Relaxed structures: I4/mmm TiAl3(112) on R3c LiNbO3(11-20)

3 cells of TiAl3(112) on 2 of LiNbO3(11-20), with [1-10] along [1-10-1]; the film is strained by +4.8% and −4.9% in the plane and +0.2% along its normal. The learned potential PET-MAD placed the film on the substrate, for up to three pairs of terminations. DFT then relaxed up to 6 Å on each side of the interface, with the rest of the substrate held and the rest of the film rigid, and the same atoms of each slab alone.

The interface (54 Al, 32 Li, 32 Nb, 96 O and 18 Ti atoms), relaxed in r2SCAN+rVV10:
232
Lattice="5.4703 0 0 1.3848 14.9107 0 0 0 48" pbc="T T F"
O 4.634 2.167 7.277
O 5.327 9.623 7.277
O 4.815 6.324 7.934
O 5.507 13.779 7.934
O 1.183 4.056 8.163
O 1.875 11.512 8.163
Nb 0.298 2.277 8.571
Nb 0.99 9.732 8.571
O 0.869 0.359 8.767
Nb 0.796 5.881 8.812
O 1.561 7.814 8.767
Nb 1.488 13.336 8.812
Li 3.474 7.313 8.903
Li 4.167 14.768 8.903
Li 2.99 3.81 9.023
Li 3.682 11.265 9.023
O 2.825 5.597 9.753
O 3.518 13.052 9.753
O 4.559 2.819 9.884
O 5.252 10.274 9.884
O 1.863 2.665 10.341
O 2.556 10.12 10.341
O 5.57 5.579 10.506
O 6.263 13.034 10.506
O 3.444 0.346 10.73
O 4.136 7.801 10.73
Nb 3.254 2.105 11.404
Li 0.363 3.649 11.355
Nb 3.614 5.847 11.418
Nb 3.946 9.561 11.404
Li 1.055 11.105 11.355
Nb 4.306 13.303 11.418
Li 6.062 7.437 11.566
Li 6.754 14.893 11.566
O 3.695 4.085 12.057
O 4.387 11.541 12.057
O 5.201 1.8 12.314
O 5.894 9.256 12.314
O 2.165 6.519 12.401
O 2.857 13.975 12.401
O 4.912 6.498 12.979
O 5.604 13.953 12.979
O 2.447 1.79 13.065
O 3.14 9.246 13.065
O 0.981 4.075 13.308
O 1.674 11.53 13.308
Li 2.739 0.002 13.972
Nb 0.548 2.104 13.972
Li 3.085 3.73 13.972
Nb 0.894 5.832 13.972
Li 3.431 7.458 13.972
Nb 1.24 9.559 13.972
Li 3.777 11.185 13.972
Nb 1.587 13.287 13.972
O 0.635 0.347 14.635
O 1.327 7.802 14.635
O 2.791 5.518 14.874
O 3.483 12.974 14.874
O 4.56 2.759 14.961
O 5.252 10.214 14.961
O 1.825 2.759 15.538
O 2.517 10.214 15.538
O 5.526 5.518 15.625
O 6.219 12.974 15.625
O 3.37 0.347 15.864
O 4.063 7.802 15.864
Li 0.004 0.002 16.528
Nb 3.283 2.104 16.528
Li 0.35 3.73 16.528
Nb 3.63 5.832 16.528
Li 0.696 7.458 16.528
Nb 3.976 9.559 16.528
Li 1.042 11.185 16.528
Nb 4.322 13.287 16.528
O 3.716 4.075 17.191
O 4.409 11.53 17.191
O 5.18 1.791 17.43
O 5.872 9.246 17.43
O 2.171 6.486 17.518
O 2.863 13.941 17.518
O 4.906 6.486 18.094
O 5.598 13.941 18.094
O 2.445 1.791 18.181
O 3.137 9.246 18.181
O 0.981 4.075 18.42
O 1.674 11.53 18.42
Li 2.739 0.002 19.084
Nb 0.548 2.104 19.084
Li 3.085 3.73 19.084
Nb 0.894 5.832 19.084
Li 3.431 7.458 19.084
Nb 1.24 9.559 19.084
Li 3.777 11.185 19.084
Nb 1.587 13.287 19.084
O 0.635 0.347 19.748
O 1.327 7.802 19.748
O 2.791 5.518 19.987
O 3.483 12.974 19.987
O 4.56 2.759 20.074
O 5.252 10.214 20.074
O 1.825 2.759 20.65
O 5.526 5.518 20.738
O 2.517 10.214 20.65
O 6.219 12.974 20.738
O 3.37 0.347 20.977
O 4.063 7.802 20.977
Li 0.004 0.002 21.64
Nb 3.283 2.104 21.64
Li 0.35 3.73 21.64
Nb 3.63 5.832 21.64
Li 0.696 7.458 21.64
Nb 3.976 9.559 21.64
Li 1.042 11.185 21.64
Nb 4.322 13.287 21.64
O 3.716 4.075 22.304
O 4.409 11.53 22.304
O 5.863 9.255 22.542
O 5.128 1.787 22.584
O 2.126 6.485 22.598
O 2.841 13.916 22.654
O 4.884 6.505 23.22
O 2.401 1.799 23.292
O 3.115 9.238 23.259
O 5.556 13.927 23.276
O 1.687 11.535 23.532
O 0.859 4.066 23.593
Nb 0.942 5.866 24.117
Li 3.45 7.58 24.145
Nb 1.225 9.589 24.224
Li 3.718 11.123 24.19
Nb 1.617 13.297 24.189
Li 4.04 14.894 24.157
Nb 0.512 2.099 24.263
Li 3.036 3.583 24.276
O 0.687 0.298 24.875
O 1.386 7.795 24.857
O 2.829 5.478 24.974
O 5.209 10.207 25.191
O 3.418 12.999 25.268
O 4.472 2.457 25.376
O 2.506 10.181 25.662
O 1.686 2.753 25.803
O 5.677 5.586 25.919
O 6.254 12.952 25.948
O 4.221 7.849 26.157
Nb 3.8 5.944 26.499
Li 6.818 14.906 26.602
Li 5.717 3.746 26.652
Li 0.953 7.288 26.658
Li 1.55 11.369 26.711
O 3.478 0.148 26.781
Nb 4.009 9.674 26.786
Nb 4.503 13.036 26.831
Nb 3.136 2.157 26.963
O 3.728 4.124 27.184
O 3.24 11.623 27.717
O 2.377 6.437 27.756
O 5.557 10.703 27.837
O 1.585 1.241 28.111
O 2.45 9.13 28.249
Ti 3.164 0.082 28.95
Ti 3.359 4.932 29.123
Al 2.415 7.52 29.234
Al 1.167 10.009 29.192
Al 0.449 0.176 29.293
Ti 4.024 10.141 29.314
Al 2.956 12.633 29.276
Al 1.827 2.564 29.439
Al 0.586 4.919 29.409
Al 5.103 7.518 29.4
Al 4.568 2.493 29.476
Al 5.696 12.639 29.498
Ti 1.073 6.547 31.545
Al 3.782 6.499 31.535
Ti 1.532 11.495 31.474
Al 3.258 1.496 31.606
Ti 0.539 1.563 31.626
Al 2.13 4.044 31.639
Al 4.832 3.996 31.648
Al 2.636 8.998 31.615
Al 5.376 8.988 31.595
Al 4.255 11.502 31.596
Al 3.098 14.009 31.596
Al 5.868 14.001 31.648
Al 1.889 0.49 33.867
Al 4.619 0.512 33.881
Al 0.756 2.987 33.87
Ti 3.489 2.987 33.872
Al 2.351 5.461 33.867
Al 5.08 5.482 33.881
Al 1.218 7.957 33.87
Ti 3.95 7.957 33.872
Al 2.812 10.431 33.867
Al 5.542 10.453 33.881
Al 1.679 12.928 33.87
Ti 4.412 12.927 33.872
Al 2.015 1.929 36.166
Al 4.756 1.907 36.152
Ti 0.885 4.403 36.157
Al 3.623 4.403 36.155
Al 2.477 6.899 36.166
Al 5.217 6.877 36.152
Ti 1.346 9.373 36.157
Al 4.084 9.374 36.155
Al 5.679 11.847 36.152
Al 2.938 11.869 36.166
Ti 1.808 14.344 36.157
Al 4.546 14.344 36.155
Al 0.608 0.85 38.405
Ti 3.336 0.862 38.442
Al 2.219 3.332 38.431
Al 1.07 5.82 38.405
Ti 3.798 5.832 38.442
Al 2.681 8.302 38.431
Al 1.531 10.79 38.405
Ti 4.259 10.803 38.442
Al 3.143 13.272 38.431
Al 4.948 3.367 38.454
Al 5.41 8.337 38.454
Al 5.871 13.307 38.454
Ti 0.848 2.264 40.665
Al 2.364 4.766 40.71
Al 5.182 4.838 40.712
Ti 1.31 7.234 40.665
Al 2.825 9.736 40.71
Al 5.643 9.809 40.712
Ti 1.771 12.204 40.665
Al 3.287 14.706 40.71
Al 6.105 14.779 40.712
Al 3.599 2.403 40.761
Al 4.06 7.374 40.761
Al 4.522 12.344 40.761

The strained slab of I4/mmm TiAl3(112) alone (54 Al and 18 Ti atoms), relaxed in r2SCAN+rVV10:
72
Lattice="5.4703 0 0 1.3848 14.9107 0 0 0 25.6" pbc="T T F"
Al 0.766 4.931 6.987
Al 1.228 9.902 6.987
Al 1.692 14.875 6.985
Al 4.639 2.531 7.101
Al 2.008 2.584 7.069
Al 5.101 7.502 7.101
Al 2.47 7.556 7.069
Al 2.932 12.527 7.07
Al 5.563 12.472 7.101
Ti 3.065 0.107 7.159
Ti 3.524 5.077 7.159
Ti 3.986 10.048 7.159
Ti 0.562 1.508 9.335
Ti 1.024 6.478 9.333
Ti 1.486 11.448 9.333
Al 3.298 1.528 9.395
Al 2.153 4.002 9.374
Al 4.884 3.992 9.354
Al 3.76 6.499 9.395
Al 2.615 8.972 9.374
Al 5.346 8.962 9.354
Al 4.222 11.47 9.395
Al 3.077 13.943 9.374
Al 5.808 13.932 9.354
Al 1.898 0.437 11.651
Al 4.628 0.459 11.665
Al 0.765 2.933 11.654
Ti 3.497 2.933 11.656
Al 2.36 5.407 11.651
Al 5.089 5.429 11.665
Al 1.226 7.904 11.654
Ti 3.959 7.904 11.656
Al 2.821 10.377 11.651
Al 5.551 10.399 11.665
Al 1.688 12.874 11.654
Ti 4.42 12.874 11.656
Al 4.765 1.853 13.936
Ti 0.894 4.349 13.941
Al 3.632 4.35 13.939
Al 5.226 6.823 13.936
Ti 1.355 9.32 13.941
Al 4.093 9.32 13.939
Al 5.688 11.793 13.936
Ti 1.817 14.29 13.941
Al 4.555 14.29 13.939
Al 2.024 1.875 13.95
Al 2.486 6.845 13.95
Al 2.947 11.815 13.95
Al 0.617 0.796 16.189
Ti 3.345 0.808 16.225
Al 2.228 3.278 16.215
Al 4.957 3.313 16.238
Al 1.079 5.766 16.189
Ti 3.807 5.779 16.225
Al 2.69 8.248 16.215
Al 5.418 8.283 16.238
Al 1.54 10.736 16.189
Ti 4.268 10.749 16.225
Al 3.151 13.219 16.215
Al 5.88 13.253 16.238
Ti 0.857 2.21 18.449
Ti 1.319 7.18 18.449
Ti 1.78 12.151 18.449
Al 3.607 2.35 18.545
Al 2.373 4.712 18.494
Al 5.191 4.785 18.496
Al 4.069 7.32 18.545
Al 2.834 9.682 18.494
Al 5.652 9.755 18.496
Al 4.531 12.29 18.545
Al 3.296 14.652 18.494
Al 6.114 14.725 18.496
